Relaxed structures: Tl2Cu2GeTe4

Films of Tl2Cu2GeTe4 with (110) faces were cut to different thicknesses. Each has the bulk's composition, and bare surfaces. Indices refer to the conventional cell of the ordered crystal (Fmm2). The in-plane lattice was held at the bulk's, and all atoms relaxed.

The (110) surface of Tl2Cu2GeTe4 (Fmm2), 4.1 Å film, relaxed in HSE06:
9
Lattice="8.4947 0 0 0 7.1017 0 0 0 15.9407" pbc="T T F"
Te 5.722 1.617 6.342
Te 2.767 5.607 6.666
Cu 5.649 3.623 7.806
Ge 4.382 0.115 7.97
Tl 0.135 0.24 7.97
Tl 0.135 3.618 7.97
Cu 3.115 3.623 8.135
Te 5.998 5.607 9.275
Te 3.043 1.617 9.598

The (110) surface of Tl2Cu2GeTe4 (Fmm2), 4.1 Å film, relaxed in PBEsol:
9
Lattice="8.2747 0 0 0 6.9226 0 0 0 15.9407" pbc="T T F"
Te 5.601 1.624 6.338
Te 2.679 5.46 6.594
Cu 5.503 3.525 7.881
Ge 4.269 0.114 7.97
Tl 0.132 0.211 7.97
Tl 0.132 3.477 7.97
Cu 3.035 3.525 8.06
Te 5.859 5.46 9.347
Te 2.937 1.624 9.602

The (110) surface of Tl2Cu2GeTe4 (Fmm2), 4.1 Å film, relaxed in r2SCAN:
9
Lattice="8.4756 0 0 0 7.075 0 0 0 15.9407" pbc="T T F"
Te 5.73 1.651 6.371
Te 2.78 5.58 6.619
Cu 5.621 3.605 7.875
Ge 4.373 0.111 7.97
Tl 0.135 0.207 7.97
Tl 0.135 3.581 7.97
Cu 3.124 3.605 8.065
Te 5.965 5.58 9.322
Te 3.015 1.651 9.57

The (110) surface of Tl2Cu2GeTe4 (Fmm2), 8.3 Å film, relaxed in HSE06:
18
Lattice="8.4947 0 0 0 7.1017 0 0 0 20.0765" pbc="T T F"
Te 5.844 1.675 6.382
Te 3.117 5.453 6.475
Cu 4.9 3.784 7.46
Ge 4.467 0.083 7.861
Tl 8.089 3.426 7.892
Tl 0.277 6.968 8.195
Cu 2.659 4.173 8.651
Te 2.989 1.701 9.324
Te 5.825 5.505 9.345
Te 7.322 1.954 10.731
Te 1.663 5.252 10.753
Cu 1.994 0.622 11.426
Tl 4.375 3.417 11.881
Ge 0.185 3.634 12.216
Tl 5.058 6.977 12.185
Cu 8.247 0.233 12.616
Te 1.535 1.903 13.601
Te 7.303 5.225 13.695

The (110) surface of Tl2Cu2GeTe4 (Fmm2), 8.3 Å film, relaxed in PBEsol:
18
Lattice="8.2747 0 0 0 6.9226 0 0 0 20.0765" pbc="T T F"
Te 5.778 1.68 6.45
Te 3.09 5.257 6.462
Cu 4.78 3.655 7.649
Ge 4.411 0.048 7.913
Tl 7.999 3.403 7.93
Tl 0.288 6.789 8.149
Cu 2.517 4.117 8.632
Te 2.889 1.705 9.328
Te 5.733 5.287 9.46
Te 7.074 1.826 10.617
Te 1.643 5.166 10.748
Cu 2.015 0.656 11.444
Tl 4.244 3.328 11.927
Tl 4.808 6.864 12.147
Ge 0.121 3.509 12.163
Cu 8.026 0.194 12.428
Te 1.442 1.796 13.614
Te 7.029 5.142 13.626

The (110) surface of Tl2Cu2GeTe4 (Fmm2), 8.3 Å film, relaxed in r2SCAN:
18
Lattice="8.4756 0 0 0 7.075 0 0 0 20.0765" pbc="T T F"
Te 5.796 1.711 6.386
Te 3.113 5.382 6.484
Cu 4.894 3.769 7.555
Ge 4.451 0.078 7.864
Tl 8.107 3.425 7.878
Tl 0.257 6.965 8.168
Cu 2.66 4.139 8.658
Te 2.976 1.709 9.357
Te 5.835 5.468 9.354
Te 7.283 1.93 10.723
Te 1.666 5.247 10.72
Cu 1.982 0.602 11.419
Tl 4.385 3.428 11.908
Ge 0.191 3.616 12.213
Tl 5.01 6.962 12.198
Cu 8.223 0.231 12.522
Te 1.529 1.844 13.592
Te 7.322 5.248 13.691

The (110) surface of Tl2Cu2GeTe4 (Fmm2), 12.4 Å film, relaxed in HSE06:
27
Lattice="8.4947 0 0 0 7.1017 0 0 0 24.2123" pbc="T T F"
Te 5.746 1.666 6.359
Te 3.083 5.413 6.454
Cu 4.904 3.793 7.503
Ge 4.4 0.06 7.858
Tl 8.027 3.36 7.855
Tl 0.244 6.932 8.001
Cu 2.524 4.059 8.546
Te 5.864 5.519 9.283
Te 2.971 1.674 9.396
Te 7.358 1.885 10.722
Te 1.736 5.226 10.699
Cu 1.153 0.615 11.034
Tl 4.518 0.035 12.106
Ge 0.27 3.609 12.106
Tl 4.518 3.606 12.106
Cu 7.882 0.615 13.178
Te 1.677 1.885 13.49
Te 7.299 5.226 13.513
Te 6.064 1.674 14.817
Te 3.171 5.519 14.929
Cu 6.511 4.059 15.666
Tl 0.296 6.932 16.211
Ge 4.635 0.06 16.354
Tl 1.008 3.36 16.357
Cu 4.131 3.793 16.71
Te 5.953 5.413 17.759
Te 3.289 1.666 17.853

The (110) surface of Tl2Cu2GeTe4 (Fmm2), 12.4 Å film, relaxed in PBEsol:
27
Lattice="8.2747 0 0 0 6.9226 0 0 0 24.2123" pbc="T T F"
Te 5.62 1.672 6.453
Te 3.035 5.233 6.486
Cu 4.717 3.657 7.717
Tl 7.886 3.276 7.939
Ge 4.315 0.037 7.967
Tl 0.265 6.755 8.097
Cu 2.301 3.995 8.535
Te 5.77 5.307 9.428
Te 2.885 1.718 9.481
Te 7.088 1.767 10.689
Te 1.745 5.141 10.719
Cu 1.117 0.654 11.097
Tl 4.401 0.039 12.106
Ge 0.263 3.476 12.106
Tl 4.401 3.505 12.106
Cu 7.684 0.654 13.116
Te 1.713 1.767 13.524
Te 7.056 5.141 13.493
Te 5.916 1.718 14.731
Te 3.031 5.307 14.784
Cu 6.5 3.995 15.677
Tl 0.261 6.755 16.115
Ge 4.486 0.037 16.245
Tl 0.916 3.276 16.274
Cu 4.084 3.657 16.495
Te 5.766 5.233 17.726
Te 3.181 1.672 17.759

The (110) surface of Tl2Cu2GeTe4 (Fmm2), 12.4 Å film, relaxed in r2SCAN:
27
Lattice="8.4756 0 0 0 7.075 0 0 0 24.2123" pbc="T T F"
Te 5.686 1.696 6.373
Te 3.061 5.346 6.474
Cu 4.863 3.769 7.576
Ge 4.369 0.058 7.872
Tl 8.041 3.355 7.852
Tl 0.203 6.929 8.011
Cu 2.51 4.037 8.572
Te 5.855 5.473 9.293
Te 2.927 1.685 9.433
Te 7.321 1.852 10.716
Te 1.723 5.232 10.685
Cu 1.12 0.619 11.054
Tl 4.507 0.031 12.106
Ge 0.27 3.588 12.106
Tl 4.507 3.605 12.106
Cu 7.895 0.619 13.158
Te 1.694 1.852 13.496
Te 7.292 5.232 13.527
Te 6.088 1.685 14.78
Te 3.16 5.473 14.92
Cu 6.505 4.037 15.64
Tl 0.337 6.929 16.201
Ge 4.646 0.058 16.34
Tl 0.974 3.355 16.36
Cu 4.152 3.769 16.636
Te 5.954 5.346 17.738
Te 3.328 1.696 17.84

The (110) surface of Tl2Cu2GeTe4 (Fmm2), 16.5 Å film, relaxed in HSE06:
36
Lattice="8.4947 0 0 0 7.1017 0 0 0 28.3481" pbc="T T F"
Te 5.714 1.656 6.298
Te 3.047 5.394 6.398
Cu 4.868 3.778 7.452
Ge 4.368 0.047 7.791
Tl 7.99 3.34 7.804
Tl 0.231 6.916 7.962
Cu 2.481 4.046 8.495
Te 5.832 5.516 9.227
Te 2.935 1.653 9.327
Te 1.67 5.213 10.645
Te 7.331 1.852 10.674
Cu 1.176 0.619 11.047
Tl 4.479 3.601 11.829
Tl 4.518 0.044 12.127
Ge 0.222 3.584 12.069
Cu 7.881 0.563 13.101
Te 1.67 1.87 13.418
Te 7.291 5.194 13.534
Te 6.126 1.643 14.814
Te 3.253 5.421 14.93
Cu 5.537 4.113 15.247
Tl 0.405 3.595 16.221
Ge 4.701 0.033 16.279
Tl 0.444 0.05 16.519
Cu 3.747 4.17 17.301
Te 3.253 1.663 17.703
Te 6.087 5.403 17.675
Te 1.988 5.204 19.021
Te 7.585 1.965 19.121
Cu 2.442 0.495 19.853
Tl 4.692 3.365 20.386
Tl 5.427 6.891 20.544
Ge 0.555 3.598 20.557
Cu 0.055 0.227 20.896
Te 1.875 1.843 21.95
Te 7.704 5.207 22.05

The (110) surface of Tl2Cu2GeTe4 (Fmm2), 16.5 Å film, relaxed in PBEsol:
36
Lattice="8.2747 0 0 0 6.9226 0 0 0 28.3481" pbc="T T F"
Te 5.638 1.662 6.458
Te 3.044 5.206 6.497
Cu 4.734 3.642 7.731
Tl 7.898 3.277 7.942
Ge 4.325 0.023 7.96
Tl 0.284 6.735 8.103
Cu 2.323 3.982 8.564
Te 5.771 5.306 9.443
Te 2.891 1.688 9.477
Te 7.08 1.734 10.676
Te 1.716 5.121 10.74
Cu 1.14 0.65 11.122
Tl 4.398 3.491 12.042
Ge 0.223 3.45 12.122
Tl 4.4 0.038 12.155
Cu 7.663 0.621 13.054
Te 1.711 1.75 13.508
Te 7.083 5.126 13.581
Te 5.987 1.664 14.767
Te 3.084 5.211 14.84
Cu 5.407 4.082 15.294
Tl 0.396 3.5 16.193
Ge 4.573 6.911 16.226
Tl 0.397 0.03 16.306
Cu 3.655 4.111 17.227
Te 3.079 1.66 17.608
Te 5.99 5.195 17.672
Te 7.299 1.845 18.905
Te 1.904 5.149 18.871
Cu 2.472 0.52 19.784
Tl 4.511 3.274 20.245
Ge 0.47 3.484 20.388
Tl 5.172 6.738 20.406
Cu 0.061 0.18 20.617
Te 1.751 1.745 21.851
Te 7.432 5.123 21.89

The (110) surface of Tl2Cu2GeTe4 (Fmm2), 16.5 Å film, relaxed in r2SCAN:
36
Lattice="8.4756 0 0 0 7.075 0 0 0 28.3481" pbc="T T F"
Te 5.651 1.685 6.326
Te 3.023 5.323 6.433
Cu 4.827 3.755 7.541
Ge 4.331 0.045 7.818
Tl 7.995 3.342 7.809
Tl 0.182 6.911 7.977
Cu 2.471 4.024 8.541
Te 5.814 5.469 9.253
Te 2.884 1.661 9.375
Te 1.657 5.217 10.65
Te 7.281 1.827 10.677
Cu 1.119 0.618 11.056
Tl 4.462 3.595 11.915
Tl 4.484 0.041 12.115
Ge 0.21 3.568 12.084
Cu 7.842 0.574 13.066
Te 1.664 1.82 13.427
Te 7.267 5.204 13.561
Te 6.12 1.667 14.787
Te 3.248 5.358 14.921
Cu 5.545 4.112 15.282
Tl 0.428 3.579 16.233
Ge 4.702 0.03 16.264
Tl 0.45 0.058 16.433
Cu 3.793 4.155 17.293
Te 3.255 1.679 17.698
Te 6.107 5.364 17.671
Te 2.028 5.198 18.973
Te 7.573 1.932 19.095
Cu 2.441 0.486 19.807
Tl 4.729 3.373 20.372
Ge 0.581 3.582 20.531
Tl 5.392 6.879 20.54
Cu 0.084 0.217 20.807
Te 1.889 1.786 21.915
Te 7.736 5.223 22.022
